Relaxed structures from a DFT study of these cases:
- a 2-atom Cu cluster on α-cristobalite SiO2(101) with 4.9 single silanols per nm²
- a single Cu adatom on α-cristobalite SiO2(101) with 4.9 single silanols per nm²
- a 3-atom Cu cluster on α-cristobalite SiO2(101) with 4.9 single silanols per nm²
- a 4-atom Cu cluster on α-cristobalite SiO2(101) with 4.9 single silanols per nm²
- a 5-atom Cu cluster on α-cristobalite SiO2(101) with 4.9 single silanols per nm²
- a 6-atom Cu cluster on α-cristobalite SiO2(101) with 4.9 single silanols per nm²

They can include metastable forms and reference structures, such as a clean host or a free molecule. Learned potentials proposed many of the starting structures, and made any amorphous part.

A slab (Cu2H16O64Si32), relaxed in r2SCAN+rVV10 with the first 40 atoms held:
114
Lattice="12.8567 0 0 -2.0524 12.6918 0 0 0 26.8" pbc="T T F"
H 7.08 2.814 2
H 3.353 5.987 2
H -0.375 9.16 2
H 8.755 12.333 2
H 1.73 0.184 2.474
H 10.859 3.357 2.474
H 7.132 6.53 2.474
H 3.405 9.703 2.474
O 5.86 1.102 3.332
O 2.133 4.275 3.332
O 11.262 7.448 3.332
O 7.535 10.621 3.332
Si 6.589 2.542 3.355
Si 2.862 5.715 3.355
Si -0.866 8.888 3.355
Si 8.264 12.061 3.355
Si 2.254 0.294 3.843
O 9.267 0.518 3.774
Si 11.383 3.467 3.843
O 5.539 3.691 3.774
Si 7.656 6.64 3.843
O 1.812 6.864 3.774
Si 3.929 9.813 3.843
O 10.941 10.037 3.774
O 0 2.816 3.898
O 9.129 5.989 3.898
O 5.402 9.162 3.898
O 1.675 12.335 3.898
Si 5.232 0.017 4.345
O 2.383 1.84 4.29
Si 1.505 3.19 4.345
O 11.512 5.013 4.29
Si 10.634 6.363 4.345
O 7.785 8.186 4.29
Si 6.907 9.536 4.345
O 4.058 11.359 4.29
O 7.806 2.578 4.414
O 4.078 5.75 4.414
O 0.351 8.923 4.414
O 9.48 12.096 4.414
Si 9.097 1.716 4.847
O 10.409 2.665 4.868
Si 5.381 4.893 4.85
O 6.681 5.85 4.866
Si 1.651 8.066 4.857
O 2.954 9.021 4.864
Si 10.779 11.239 4.858
O -0.774 12.195 4.864
O 5.283 0.67 5.816
O 10.667 7.013 5.82
O 6.94 10.184 5.821
O 1.497 3.781 5.853
O 8.814 1.125 6.319
O 5.212 4.314 6.352
O 1.476 7.511 6.367
O 10.599 10.679 6.363
O 9.313 5.292 7.249
O 5.524 8.489 7.227
O 1.79 11.669 7.203
Si 4.632 0.388 7.255
Si 0.898 3.576 7.338
Si 10.036 6.74 7.277
Si 6.291 9.914 7.267
O 0.127 2.165 7.443
O 3.603 1.587 7.604
O 8.981 7.912 7.63
O 5.254 11.099 7.625
O -0.084 4.8 7.7
Si 9.399 1.28 7.818
O 10.859 0.603 7.855
Si 5.753 4.521 7.866
Si 1.981 7.715 7.896
Si 11.084 10.866 7.901
O 7.223 3.907 8.083
O 3.453 7.093 8.113
O -0.285 10.27 8.108
O 9.578 2.836 8.21
O 5.839 6.08 8.259
O 2.1 9.281 8.289
O -1.676 12.416 8.341
O 5.784 0.415 8.387
Si 12.307 1.053 8.421
O 2.131 3.617 8.402
Si 8.78 4.23 8.36
O 11.21 6.803 8.385
Si 5.002 7.456 8.369
O 7.458 9.933 8.387
Si 1.256 10.654 8.358
Si 3.451 2.748 8.707
O 8.386 0.518 8.829
O 4.726 3.714 8.83
Si -0.335 5.958 8.813
Si 8.769 9.061 8.756
O 10.06 10.03 8.835
Si 5.046 12.237 8.76
O 0.948 6.943 8.869
O 8.996 4.864 9.841
O 5.22 8.133 9.834
O 1.465 11.406 9.797
O 12.063 1.583 9.917
H 3.301 1.026 10.177
O 3.227 1.994 10.173
H 9.896 4.816 10.194
H 6.118 8.076 10.188
O 8.397 8.383 10.19
H 2.346 11.312 10.186
O 4.675 11.551 10.188
O -0.726 5.337 10.256
H 5.11 10.723 10.415
H -0.14 2.019 10.501
H 8.895 7.607 10.464
H -0.123 4.736 10.74
Cu 1.825 2.731 11.325
Cu 0.183 3.414 12.606

A slab (Cu2H16O64Si32), relaxed in r2SCAN+rVV10 with the first 40 atoms held:
114
Lattice="12.8567 0 0 -2.0524 12.6918 0 0 0 26.8" pbc="T T F"
H 7.08 2.814 2
H 3.353 5.987 2
H -0.375 9.16 2
H 8.755 12.333 2
H 1.73 0.184 2.474
H 10.859 3.357 2.474
H 7.132 6.53 2.474
H 3.405 9.703 2.474
O 5.86 1.102 3.332
O 2.133 4.275 3.332
O 11.262 7.448 3.332
O 7.535 10.621 3.332
Si 6.589 2.542 3.355
Si 2.862 5.715 3.355
Si -0.866 8.888 3.355
Si 8.264 12.061 3.355
Si 2.254 0.294 3.843
O 9.267 0.518 3.774
Si 11.383 3.467 3.843
O 5.539 3.691 3.774
Si 7.656 6.64 3.843
O 1.812 6.864 3.774
Si 3.929 9.813 3.843
O 10.941 10.037 3.774
O 0 2.816 3.898
O 9.129 5.989 3.898
O 5.402 9.162 3.898
O 1.675 12.335 3.898
Si 5.232 0.017 4.345
O 2.383 1.84 4.29
Si 1.505 3.19 4.345
O 11.512 5.013 4.29
Si 10.634 6.363 4.345
O 7.785 8.186 4.29
Si 6.907 9.536 4.345
O 4.058 11.359 4.29
O 7.806 2.578 4.414
O 4.078 5.75 4.414
O 0.351 8.923 4.414
O 9.48 12.096 4.414
Si 9.11 1.723 4.842
Si 10.776 11.238 4.848
O 10.408 2.679 4.863
Si 5.375 4.889 4.852
O 6.677 5.846 4.864
Si 1.65 8.063 4.854
O 2.952 9.021 4.865
O -0.773 12.189 4.864
O 5.281 0.637 5.837
O 1.547 3.849 5.815
O 10.644 7.014 5.822
O 6.899 10.159 5.838
O 8.954 1.134 6.338
O 5.179 4.276 6.333
O 1.462 7.478 6.348
O 10.538 10.672 6.338
O 0.146 2.169 7.232
Si 4.617 0.402 7.285
Si 0.904 3.599 7.267
O 9.188 5.403 7.277
Si 10 6.802 7.286
Si 6.298 9.934 7.317
O 1.766 11.693 7.269
O 5.489 8.539 7.364
O 3.617 1.619 7.619
O -0.126 4.788 7.618
O 9.012 8.024 7.645
O 5.295 11.162 7.679
Si 9.49 1.411 7.839
Si 11.098 10.865 7.844
Si 5.7 4.49 7.853
Si 1.961 7.681 7.877
O -0.301 10.189 7.956
O 10.939 0.763 8.109
O 7.169 3.851 8.053
O 3.427 7.048 8.097
O 9.607 2.978 8.17
O 5.831 6.061 8.179
O 2.082 9.252 8.241
O -1.586 12.43 8.217
Si 1.209 10.607 8.337
O 5.778 0.405 8.428
Si 12.494 1.115 8.358
O 2.075 3.624 8.383
Si 8.689 4.301 8.357
O 11.187 6.786 8.383
Si 4.972 7.407 8.412
O 7.485 9.995 8.406
Si 5.121 12.361 8.734
O 8.421 0.677 8.815
Si 3.383 2.751 8.756
O 4.666 3.729 8.843
Si -0.361 5.919 8.758
O 0.915 6.914 8.847
Si 8.809 9.143 8.806
O 10.082 10.136 8.861
O -0.147 1.777 9.831
O 1.322 11.298 9.806
O 8.79 4.875 9.866
O 5.268 7.877 9.932
H 0.758 1.751 10.171
O 3.015 2.033 10.172
H 9.658 5.124 10.203
O -0.687 5.213 10.185
H -0.387 4.307 10.313
O 8.634 8.501 10.276
O 5.025 11.764 10.288
H 3.411 1.173 10.352
H 7.804 8.048 10.457
H 4.547 8.31 10.45
H 1.643 10.698 10.52
H 5.825 11.891 10.811
Cu 3.843 10.369 10.95
Cu 2.519 8.745 11.633

A slab (Cu2H16O64Si32), relaxed in r2SCAN+rVV10 with the first 40 atoms held:
114
Lattice="12.8567 0 0 -2.0524 12.6918 0 0 0 26.8" pbc="T T F"
H 7.08 2.814 2
H 3.353 5.987 2
H -0.375 9.16 2
H 8.755 12.333 2
H 1.73 0.184 2.474
H 10.859 3.357 2.474
H 7.132 6.53 2.474
H 3.405 9.703 2.474
O 5.86 1.102 3.332
O 2.133 4.275 3.332
O 11.262 7.448 3.332
O 7.535 10.621 3.332
Si 6.589 2.542 3.355
Si 2.862 5.715 3.355
Si -0.866 8.888 3.355
Si 8.264 12.061 3.355
Si 2.254 0.294 3.843
O 9.267 0.518 3.774
Si 11.383 3.467 3.843
O 5.539 3.691 3.774
Si 7.656 6.64 3.843
O 1.812 6.864 3.774
Si 3.929 9.813 3.843
O 10.941 10.037 3.774
O 0 2.816 3.898
O 9.129 5.989 3.898
O 5.402 9.162 3.898
O 1.675 12.335 3.898
Si 5.232 0.017 4.345
O 2.383 1.84 4.29
Si 1.505 3.19 4.345
O 11.512 5.013 4.29
Si 10.634 6.363 4.345
O 7.785 8.186 4.29
Si 6.907 9.536 4.345
O 4.058 11.359 4.29
O 7.806 2.578 4.414
O 4.078 5.75 4.414
O 0.351 8.923 4.414
O 9.48 12.096 4.414
Si 9.105 1.717 4.85
Si 10.783 11.24 4.848
O 10.404 2.677 4.865
Si 5.378 4.893 4.855
O 6.682 5.845 4.865
Si 1.646 8.064 4.853
O 2.953 9.014 4.865
O -0.775 12.199 4.861
O 5.26 0.659 5.824
O 1.54 3.84 5.818
O 10.61 7.009 5.827
O 6.945 10.152 5.835
O 8.917 1.121 6.34
O 1.406 7.493 6.345
O 10.616 10.664 6.342
O 5.198 4.326 6.36
O 0.048 2.188 7.203
O 5.466 8.507 7.25
O 1.798 11.653 7.24
Si 4.606 0.393 7.27
Si 0.856 3.59 7.251
O 9.191 5.38 7.309
Si 9.978 6.807 7.295
Si 6.278 9.909 7.282
O 3.571 1.587 7.61
O -0.157 4.8 7.582
O 5.264 11.132 7.588
O 8.976 8.002 7.688
Si 9.403 1.323 7.871
Si 5.643 4.526 7.904
Si 1.926 7.665 7.87
Si -1.753 10.906 7.868
O 3.396 7.025 8.011
O 10.88 0.732 8.118
O -0.291 10.277 8.127
O 9.512 2.903 8.211
O 7.122 3.916 8.166
O -1.615 12.48 8.212
Si 12.423 1.137 8.346
O 5.764 6.084 8.31
O 2.065 9.223 8.274
O 5.771 0.428 8.393
O 2.009 3.58 8.385
Si 8.675 4.263 8.35
O 11.175 6.806 8.377
Si 4.912 7.462 8.363
O 7.412 9.93 8.432
Si 1.261 10.62 8.378
Si 3.328 2.716 8.748
Si -0.391 5.911 8.737
Si 5.034 12.242 8.744
O 8.357 0.554 8.833
O 4.598 3.717 8.835
O 0.904 6.874 8.849
Si 8.784 9.156 8.83
O 10.029 10.184 8.815
O -0.219 1.829 9.807
O 5.053 8.197 9.801
O 1.492 11.308 9.838
O 8.928 4.842 9.888
H 9.857 4.985 10.148
O -0.812 5.163 10.127
H 0.678 1.77 10.166
O 2.973 2.003 10.168
H 2.395 11.257 10.182
O 4.692 11.506 10.155
H 3.352 1.134 10.338
H -0.425 4.297 10.301
O 8.746 8.58 10.329
H 5.063 10.626 10.293
H 5.499 7.681 10.523
H 7.977 8.109 10.71
Cu 7.62 5.876 10.9
Cu 6.353 6.986 12.323

A slab (Cu2H16O64Si32), relaxed in r2SCAN+rVV10 with the first 40 atoms held:
114
Lattice="12.8567 0 0 -2.0524 12.6918 0 0 0 26.8" pbc="T T F"
H 7.08 2.814 2
H 3.353 5.987 2
H -0.375 9.16 2
H 8.755 12.333 2
H 1.73 0.184 2.474
H 10.859 3.357 2.474
H 7.132 6.53 2.474
H 3.405 9.703 2.474
O 5.86 1.102 3.332
O 2.133 4.275 3.332
O 11.262 7.448 3.332
O 7.535 10.621 3.332
Si 6.589 2.542 3.355
Si 2.862 5.715 3.355
Si -0.866 8.888 3.355
Si 8.264 12.061 3.355
Si 2.254 0.294 3.843
O 9.267 0.518 3.774
Si 11.383 3.467 3.843
O 5.539 3.691 3.774
Si 7.656 6.64 3.843
O 1.812 6.864 3.774
Si 3.929 9.813 3.843
O 10.941 10.037 3.774
O 0 2.816 3.898
O 9.129 5.989 3.898
O 5.402 9.162 3.898
O 1.675 12.335 3.898
Si 5.232 0.017 4.345
O 2.383 1.84 4.29
Si 1.505 3.19 4.345
O 11.512 5.013 4.29
Si 10.634 6.363 4.345
O 7.785 8.186 4.29
Si 6.907 9.536 4.345
O 4.058 11.359 4.29
O 7.806 2.578 4.414
O 4.078 5.75 4.414
O 0.351 8.923 4.414
O 9.48 12.096 4.414
Si 10.783 11.241 4.848
Si 9.105 1.717 4.85
O 10.404 2.677 4.865
Si 5.378 4.893 4.855
O 6.682 5.845 4.865
Si 1.646 8.064 4.853
O 2.953 9.015 4.865
O -0.775 12.199 4.861
O 5.26 0.658 5.824
O 1.54 3.841 5.818
O 10.609 7.008 5.827
O 6.947 10.154 5.834
O 8.916 1.123 6.341
O 1.408 7.492 6.345
O 10.617 10.665 6.343
O 5.196 4.327 6.36
O 0.048 2.189 7.203
O 5.464 8.509 7.244
O 1.792 11.657 7.241
Si 4.605 0.394 7.271
Si 0.856 3.591 7.251
O 9.192 5.379 7.309
Si 9.978 6.806 7.296
Si 6.278 9.91 7.28
O 3.575 1.591 7.611
O -0.157 4.801 7.582
O 5.263 11.134 7.583
O 8.974 8 7.691
Si 9.401 1.323 7.872
Si 5.641 4.529 7.904
Si 1.926 7.668 7.869
Si -1.755 10.908 7.869
O 3.396 7.028 8.014
O 10.878 0.734 8.119
O -0.294 10.278 8.131
O 9.509 2.903 8.215
O 7.12 3.919 8.165
O -1.617 12.482 8.213
Si 12.422 1.139 8.347
O 5.763 6.088 8.306
O 2.063 9.226 8.27
O 5.77 0.425 8.394
O 2.009 3.582 8.385
Si 8.674 4.264 8.351
O 11.175 6.806 8.378
Si 4.912 7.467 8.36
O 7.411 9.929 8.43
Si 1.258 10.622 8.38
Si 3.329 2.72 8.749
Si -0.39 5.912 8.738
Si 5.034 12.239 8.744
O 8.355 0.553 8.834
O 4.596 3.723 8.836
O 0.904 6.876 8.849
Si 8.783 9.156 8.831
O 10.025 10.186 8.815
O -0.22 1.831 9.807
O 5.059 8.204 9.797
O 1.493 11.307 9.84
O 8.923 4.846 9.888
H 9.851 4.989 10.15
O -0.807 5.164 10.128
H 0.678 1.775 10.164
O 2.973 2.008 10.168
H 2.396 11.254 10.182
O 4.697 11.497 10.152
H 3.359 1.143 10.345
H -0.422 4.296 10.301
O 8.747 8.584 10.332
H 5.058 10.61 10.278
H 5.506 7.686 10.517
H 8.004 8.062 10.694
Cu 7.604 5.855 10.914
Cu 6.333 6.957 12.33

A slab (Cu2H16O64Si32), relaxed in PBEsol with the first 40 atoms held:
114
Lattice="12.8567 0 0 -2.0524 12.6918 0 0 0 26.8" pbc="T T F"
H 7.08 2.814 2
H 3.353 5.987 2
H -0.375 9.16 2
H 8.755 12.333 2
H 1.73 0.184 2.474
H 10.859 3.357 2.474
H 7.132 6.53 2.474
H 3.405 9.703 2.474
O 5.86 1.102 3.332
O 2.133 4.275 3.332
O 11.262 7.448 3.332
O 7.535 10.621 3.332
Si 6.589 2.542 3.355
Si 2.862 5.715 3.355
Si -0.866 8.888 3.355
Si 8.264 12.061 3.355
Si 2.254 0.294 3.843
O 9.267 0.518 3.774
Si 11.383 3.467 3.843
O 5.539 3.691 3.774
Si 7.656 6.64 3.843
O 1.812 6.864 3.774
Si 3.929 9.813 3.843
O 10.941 10.037 3.774
O 0 2.816 3.898
O 9.129 5.989 3.898
O 5.402 9.162 3.898
O 1.675 12.335 3.898
Si 5.232 0.017 4.345
O 2.383 1.84 4.29
Si 1.505 3.19 4.345
O 11.512 5.013 4.29
Si 10.634 6.363 4.345
O 7.785 8.186 4.29
Si 6.907 9.536 4.345
O 4.058 11.359 4.29
O 7.806 2.578 4.414
O 4.078 5.75 4.414
O 0.351 8.923 4.414
O 9.48 12.096 4.414
Si 9.114 1.722 4.854
O 10.414 2.683 4.88
Si 5.378 4.888 4.869
O 6.683 5.848 4.88
Si 1.651 8.062 4.868
O 2.958 9.021 4.881
Si 10.78 11.237 4.863
O -0.766 12.19 4.88
O 1.558 3.854 5.819
O 10.64 7.006 5.836
O 5.281 0.625 5.852
O 6.891 10.143 5.854
O 8.971 1.127 6.358
O 5.19 4.291 6.368
O 1.445 7.493 6.374
O 10.546 10.688 6.369
O 0.142 2.16 7.227
Si 4.622 0.387 7.309
Si 0.9 3.597 7.269
O 9.141 5.425 7.309
Si 9.991 6.807 7.308
Si 6.295 9.928 7.345
O 1.781 11.667 7.317
O 5.477 8.533 7.416
O 3.605 1.605 7.629
O -0.145 4.785 7.604
O 9.021 8.054 7.663
O 5.291 11.168 7.702
Si 9.501 1.427 7.866
Si 5.69 4.494 7.908
Si 1.94 7.669 7.917
Si -1.756 10.885 7.886
O -0.302 10.193 8.016
O 7.16 3.851 8.138
O 3.409 7.023 8.12
O 10.947 0.779 8.187
O 9.619 3.002 8.179
O 5.819 6.063 8.27
O 2.075 9.232 8.331
O -1.568 12.45 8.275
Si 12.511 1.143 8.405
O 2.067 3.635 8.397
Si 8.688 4.317 8.413
O 11.175 6.782 8.417
O 7.481 10.011 8.443
Si 1.213 10.604 8.415
O 5.782 0.422 8.462
Si 4.944 7.411 8.478
Si 3.362 2.733 8.776
Si -0.38 5.888 8.78
Si 8.81 9.157 8.846
Si 5.13 12.372 8.762
O 8.428 0.697 8.852
O 4.652 3.709 8.89
O 0.9 6.884 8.891
O 10.079 10.164 8.913
O -0.087 1.851 9.859
O 8.847 4.867 9.931
O 1.329 11.304 9.886
O 5.205 7.887 10.01
H 0.853 1.842 10.15
O 2.944 1.998 10.183
O -0.728 5.138 10.189
H 9.753 5.079 10.229
H 3.29 1.097 10.324
H -0.45 4.205 10.264
O 8.633 8.512 10.322
O 5.057 11.793 10.336
H 7.781 8.075 10.5
H 4.481 8.375 10.503
H 1.744 10.713 10.586
H 5.875 11.957 10.841
Cu 3.898 10.442 11.043
Cu 2.547 8.87 11.781

A slab (Cu2H16O64Si32), relaxed in rev-vdW-DF2 with the first 40 atoms held:
114
Lattice="12.8567 0 0 -2.0524 12.6918 0 0 0 26.8" pbc="T T F"
H 7.08 2.814 2
H 3.353 5.987 2
H -0.375 9.16 2
H 8.755 12.333 2
H 1.73 0.184 2.474
H 10.859 3.357 2.474
H 7.132 6.53 2.474
H 3.405 9.703 2.474
O 5.86 1.102 3.332
O 2.133 4.275 3.332
O 11.262 7.448 3.332
O 7.535 10.621 3.332
Si 6.589 2.542 3.355
Si 2.862 5.715 3.355
Si -0.866 8.888 3.355
Si 8.264 12.061 3.355
Si 2.254 0.294 3.843
O 9.267 0.518 3.774
Si 11.383 3.467 3.843
O 5.539 3.691 3.774
Si 7.656 6.64 3.843
O 1.812 6.864 3.774
Si 3.929 9.813 3.843
O 10.941 10.037 3.774
O 0 2.816 3.898
O 9.129 5.989 3.898
O 5.402 9.162 3.898
O 1.675 12.335 3.898
Si 5.232 0.017 4.345
O 2.383 1.84 4.29
Si 1.505 3.19 4.345
O 11.512 5.013 4.29
Si 10.634 6.363 4.345
O 7.785 8.186 4.29
Si 6.907 9.536 4.345
O 4.058 11.359 4.29
O 7.806 2.578 4.414
O 4.078 5.75 4.414
O 0.351 8.923 4.414
O 9.48 12.096 4.414
Si 9.111 1.719 4.86
O 10.416 2.68 4.89
Si 5.376 4.885 4.872
O 6.685 5.847 4.89
Si 1.65 8.06 4.873
O 2.96 9.022 4.892
Si 10.777 11.234 4.868
O -0.765 12.189 4.891
O 1.552 3.855 5.825
O 10.643 7.018 5.834
O 5.285 0.637 5.852
O 6.897 10.163 5.85
O 8.947 1.117 6.361
O 5.17 4.265 6.361
O 1.448 7.47 6.376
O 10.528 10.66 6.365
O 0.162 2.14 7.246
Si 4.62 0.387 7.307
Si 0.904 3.591 7.283
O 9.191 5.383 7.3
Si 9.997 6.797 7.307
Si 6.297 9.926 7.339
O 1.785 11.657 7.294
O 5.501 8.512 7.385
O 3.593 1.598 7.639
O -0.154 4.77 7.633
O 8.99 8.017 7.67
O 5.268 11.146 7.711
Si 9.509 1.387 7.867
Si 5.712 4.461 7.889
Si 1.967 7.648 7.913
Si -1.744 10.837 7.876
O -0.286 10.134 7.969
O 10.958 0.711 8.127
O 7.184 3.797 8.073
O 3.438 6.991 8.108
O 9.653 2.96 8.208
O 5.869 6.036 8.236
O 2.117 9.219 8.316
O -1.539 12.405 8.264
Si 12.516 1.09 8.393
O 2.075 3.636 8.415
Si 8.705 4.275 8.396
O 11.186 6.799 8.418
Si 4.982 7.379 8.448
O 7.484 10.012 8.442
Si 1.222 10.576 8.38
O 5.776 0.417 8.471
Si 3.373 2.731 8.794
Si -0.374 5.896 8.796
Si 5.119 12.352 8.779
O 8.438 0.66 8.862
O 4.677 3.698 8.894
O 0.925 6.875 8.898
Si 8.801 9.134 8.851
O 10.096 10.115 8.914
O -0.14 1.77 9.872
O 8.789 4.847 9.917
O 1.306 11.289 9.853
O 5.258 7.862 9.981
H 0.777 1.749 10.216
O 2.98 2.004 10.213
O -0.73 5.177 10.223
H -0.431 4.258 10.344
H 9.668 5.081 10.266
O 8.612 8.489 10.33
H 3.357 1.121 10.378
O 5.037 11.765 10.352
H 7.759 8.053 10.508
H 4.536 8.306 10.498
H 1.629 10.699 10.586
H 5.852 11.92 10.863
Cu 3.859 10.406 11.133
Cu 2.509 8.809 11.899

A slab (Cu2H16O64Si32), relaxed in PBEsol with the first 40 atoms held:
114
Lattice="12.8567 0 0 -2.0524 12.6918 0 0 0 26.8" pbc="T T F"
H 7.08 2.814 2
H 3.353 5.987 2
H -0.375 9.16 2
H 8.755 12.333 2
H 1.73 0.184 2.474
H 10.859 3.357 2.474
H 7.132 6.53 2.474
H 3.405 9.703 2.474
O 5.86 1.102 3.332
O 2.133 4.275 3.332
O 11.262 7.448 3.332
O 7.535 10.621 3.332
Si 6.589 2.542 3.355
Si 2.862 5.715 3.355
Si -0.866 8.888 3.355
Si 8.264 12.061 3.355
Si 2.254 0.294 3.843
O 9.267 0.518 3.774
Si 11.383 3.467 3.843
O 5.539 3.691 3.774
Si 7.656 6.64 3.843
O 1.812 6.864 3.774
Si 3.929 9.813 3.843
O 10.941 10.037 3.774
O 0 2.816 3.898
O 9.129 5.989 3.898
O 5.402 9.162 3.898
O 1.675 12.335 3.898
Si 5.232 0.017 4.345
O 2.383 1.84 4.29
Si 1.505 3.19 4.345
O 11.512 5.013 4.29
Si 10.634 6.363 4.345
O 7.785 8.186 4.29
Si 6.907 9.536 4.345
O 4.058 11.359 4.29
O 7.806 2.578 4.414
O 4.078 5.75 4.414
O 0.351 8.923 4.414
O 9.48 12.096 4.414
Si 9.107 1.715 4.865
O 10.409 2.679 4.881
Si 5.38 4.892 4.872
O 6.689 5.846 4.881
Si 1.648 8.063 4.87
O 2.96 9.015 4.881
Si 10.787 11.241 4.861
O -0.768 12.202 4.877
O 5.264 0.658 5.832
O 1.547 3.844 5.824
O 10.599 7.001 5.84
O 6.95 10.142 5.847
O 8.921 1.121 6.366
O 5.203 4.344 6.396
O 1.403 7.51 6.378
O 10.628 10.684 6.372
O 0.019 2.196 7.203
Si 4.603 0.386 7.281
Si 0.845 3.594 7.255
Si 9.964 6.816 7.317
O 5.457 8.492 7.275
Si 6.274 9.899 7.298
O 1.795 11.638 7.252
O 9.166 5.389 7.355
O 3.555 1.582 7.607
O -0.171 4.814 7.57
O 5.247 11.128 7.578
O 8.969 8.026 7.705
Si 9.385 1.321 7.913
Si 1.902 7.674 7.922
Si -1.762 10.942 7.911
Si 5.622 4.534 7.959
O 3.377 7.035 8.082
O 10.869 0.745 8.195
O -0.303 10.309 8.212
O 9.49 2.905 8.262
O 7.104 3.927 8.255
O -1.613 12.518 8.269
O 5.766 0.437 8.414
Si 12.415 1.177 8.392
O 1.994 3.588 8.402
Si 8.664 4.277 8.419
O 5.738 6.089 8.401
O 11.166 6.829 8.404
Si 4.897 7.482 8.428
O 2.04 9.23 8.358
Si 1.258 10.648 8.439
O 7.396 9.943 8.466
Si 3.303 2.695 8.765
Si -0.416 5.898 8.756
Si 5.016 12.217 8.762
O 8.344 0.531 8.877
O 4.575 3.7 8.88
O 0.884 6.86 8.902
Si 8.777 9.171 8.869
O 10.008 10.225 8.855
O -0.19 1.916 9.836
O 5.044 8.251 9.859
O 1.536 11.381 9.879
O 8.984 4.84 9.96
H 0.741 1.87 10.149
O 11.974 5.098 10.118
O 2.908 1.949 10.169
H -0.546 4.184 10.218
H 9.946 4.984 10.163
H 4.941 10.512 10.222
H 2.474 11.346 10.172
O 4.638 11.441 10.154
H 3.228 1.031 10.276
O 8.761 8.604 10.375
H 5.566 7.762 10.571
H 8.015 8.062 10.76
Cu 7.736 5.91 10.966
Cu 6.492 7.128 12.319

A slab (Cu2H16O64Si32), relaxed in rev-vdW-DF2 with the first 40 atoms held:
114
Lattice="12.8567 0 0 -2.0524 12.6918 0 0 0 26.8" pbc="T T F"
H 7.08 2.814 2
H 3.353 5.987 2
H -0.375 9.16 2
H 8.755 12.333 2
H 1.73 0.184 2.474
H 10.859 3.357 2.474
H 7.132 6.53 2.474
H 3.405 9.703 2.474
O 5.86 1.102 3.332
O 2.133 4.275 3.332
O 11.262 7.448 3.332
O 7.535 10.621 3.332
Si 6.589 2.542 3.355
Si 2.862 5.715 3.355
Si -0.866 8.888 3.355
Si 8.264 12.061 3.355
Si 2.254 0.294 3.843
O 9.267 0.518 3.774
Si 11.383 3.467 3.843
O 5.539 3.691 3.774
Si 7.656 6.64 3.843
O 1.812 6.864 3.774
Si 3.929 9.813 3.843
O 10.941 10.037 3.774
O 0 2.816 3.898
O 9.129 5.989 3.898
O 5.402 9.162 3.898
O 1.675 12.335 3.898
Si 5.232 0.017 4.345
O 2.383 1.84 4.29
Si 1.505 3.19 4.345
O 11.512 5.013 4.29
Si 10.634 6.363 4.345
O 7.785 8.186 4.29
Si 6.907 9.536 4.345
O 4.058 11.359 4.29
O 7.806 2.578 4.414
O 4.078 5.75 4.414
O 0.351 8.923 4.414
O 9.48 12.096 4.414
Si 9.106 1.712 4.869
O 10.412 2.678 4.892
Si 5.379 4.889 4.875
O 6.69 5.846 4.893
Si 1.647 8.06 4.873
O 2.961 9.015 4.892
Si 10.785 11.237 4.867
O -0.766 12.2 4.888
O 5.262 0.665 5.834
O 1.543 3.848 5.828
O 10.606 7.013 5.84
O 6.949 10.158 5.846
O 8.905 1.105 6.366
O 5.188 4.313 6.388
O 1.391 7.483 6.372
O 10.608 10.655 6.369
O 0.051 2.173 7.22
Si 4.603 0.392 7.289
Si 0.851 3.591 7.267
O 9.197 5.366 7.345
Si 9.973 6.809 7.319
O 5.47 8.49 7.27
Si 6.275 9.909 7.3
O 1.807 11.634 7.262
O 3.547 1.582 7.626
O -0.183 4.798 7.595
O 5.238 11.129 7.599
O 8.951 8.003 7.713
Si 9.412 1.296 7.903
Si 5.651 4.504 7.941
Si 1.932 7.642 7.904
Si -1.742 10.892 7.902
O 3.404 6.974 8.026
O 10.893 0.681 8.138
O 7.133 3.87 8.196
O -0.281 10.233 8.153
O 9.551 2.882 8.252
O 2.099 9.204 8.323
O -1.572 12.471 8.258
O 5.769 0.449 8.426
Si 12.435 1.122 8.381
O 2.004 3.602 8.417
Si 8.69 4.24 8.396
O 5.794 6.068 8.361
O 11.176 6.835 8.41
Si 4.918 7.444 8.396
Si 1.274 10.602 8.419
O 7.404 9.952 8.469
Si 3.314 2.707 8.784
Si -0.405 5.904 8.773
Si 5.022 12.231 8.781
O 8.365 0.533 8.887
O 4.602 3.7 8.89
O 0.911 6.851 8.905
Si 8.775 9.157 8.875
O 10.034 10.182 8.867
O -0.223 1.832 9.85
O 5.033 8.199 9.841
O 1.494 11.305 9.886
O 8.945 4.806 9.95
H 0.683 1.774 10.214
O 2.933 1.982 10.206
H 9.889 4.947 10.205
O 12 5.136 10.16
H 2.409 11.256 10.233
O 4.655 11.478 10.191
H -0.485 4.248 10.316
H 5.007 10.574 10.308
H 3.301 1.095 10.366
O 8.736 8.584 10.385
H 5.415 7.668 10.594
H 7.991 8.042 10.737
Cu 7.629 5.769 11.051
Cu 6.314 6.892 12.461
